Relaxed crystal structures

Li2H (P-3m1), relaxed in optB86b-vdW:
{"group": "P-3m1", "cell": {"a": 2.842, "c": 4.993}, "sites": [["Li", "2d", "1/3", "2/3", 0.2364], ["H", "1a", 0, 0, 0]]}

LiAg (I41/amd), relaxed in optB86b-vdW:
{"group": "I4_1/amd", "origin": 1, "cell": {"a": 3.924, "c": 8.267}, "sites": [["Li", "4a", 0, 0, 0], ["Ag", "4b", 0, 0, 0.5]]}

Li2Ag3H (P-3m1), relaxed in optB86b-vdW:
{"group": "P-3m1", "cell": {"a": 2.867, "c": 11.669}, "sites": [["H", "1a", 0, 0, 0], ["Li", "2d", "1/3", "2/3", 0.1005], ["Ag", "2d", "1/3", "2/3", 0.707], ["Ag", "1b", 0, 0, 0.5]]}

LiCu2 (P-3m1), relaxed in optB86b-vdW:
{"group": "P-3m1", "cell": {"a": 2.56, "c": 6.401}, "sites": [["Li", "1a", 0, 0, 0], ["Cu", "2d", "1/3", "2/3", 0.3346]]}

LiAg2 (P-3m1), relaxed in optB86b-vdW:
{"group": "P-3m1", "cell": {"a": 2.886, "c": 6.811}, "sites": [["Li", "1a", 0, 0, 0], ["Ag", "2d", "1/3", "2/3", 0.3214]]}

Li2Cu3H (P-3m1), relaxed in optB86b-vdW:
{"group": "P-3m1", "cell": {"a": 2.582, "c": 10.85}, "sites": [["H", "1a", 0, 0, 0], ["Li", "2d", "1/3", "2/3", 0.108], ["Cu", "2d", "1/3", "2/3", 0.6924], ["Cu", "1b", 0, 0, 0.5]]}

LiCu (R-3m), relaxed in optB86b-vdW:
{"group": "R-3m", "cell": {"a": 2.598, "c": 12.905}, "sites": [["Cu", "3a", 0, 0, 0], ["Li", "3b", 0, 0, 0.5]]}

LiCu2 (R-3m), relaxed in optB86b-vdW:
{"group": "R-3m", "cell": {"a": 2.564, "c": 19.199}, "sites": [["Li", "3a", 0, 0, 0], ["Cu", "6c", 0, 0, 0.2218]]}

LiAg2 (P-3m1), relaxed in r2SCAN+rVV10:
{"group": "P-3m1", "cell": {"a": 2.87, "c": 6.83}, "sites": [["Li", "1a", 0, 0, 0], ["Ag", "2d", "1/3", "2/3", 0.3227]]}
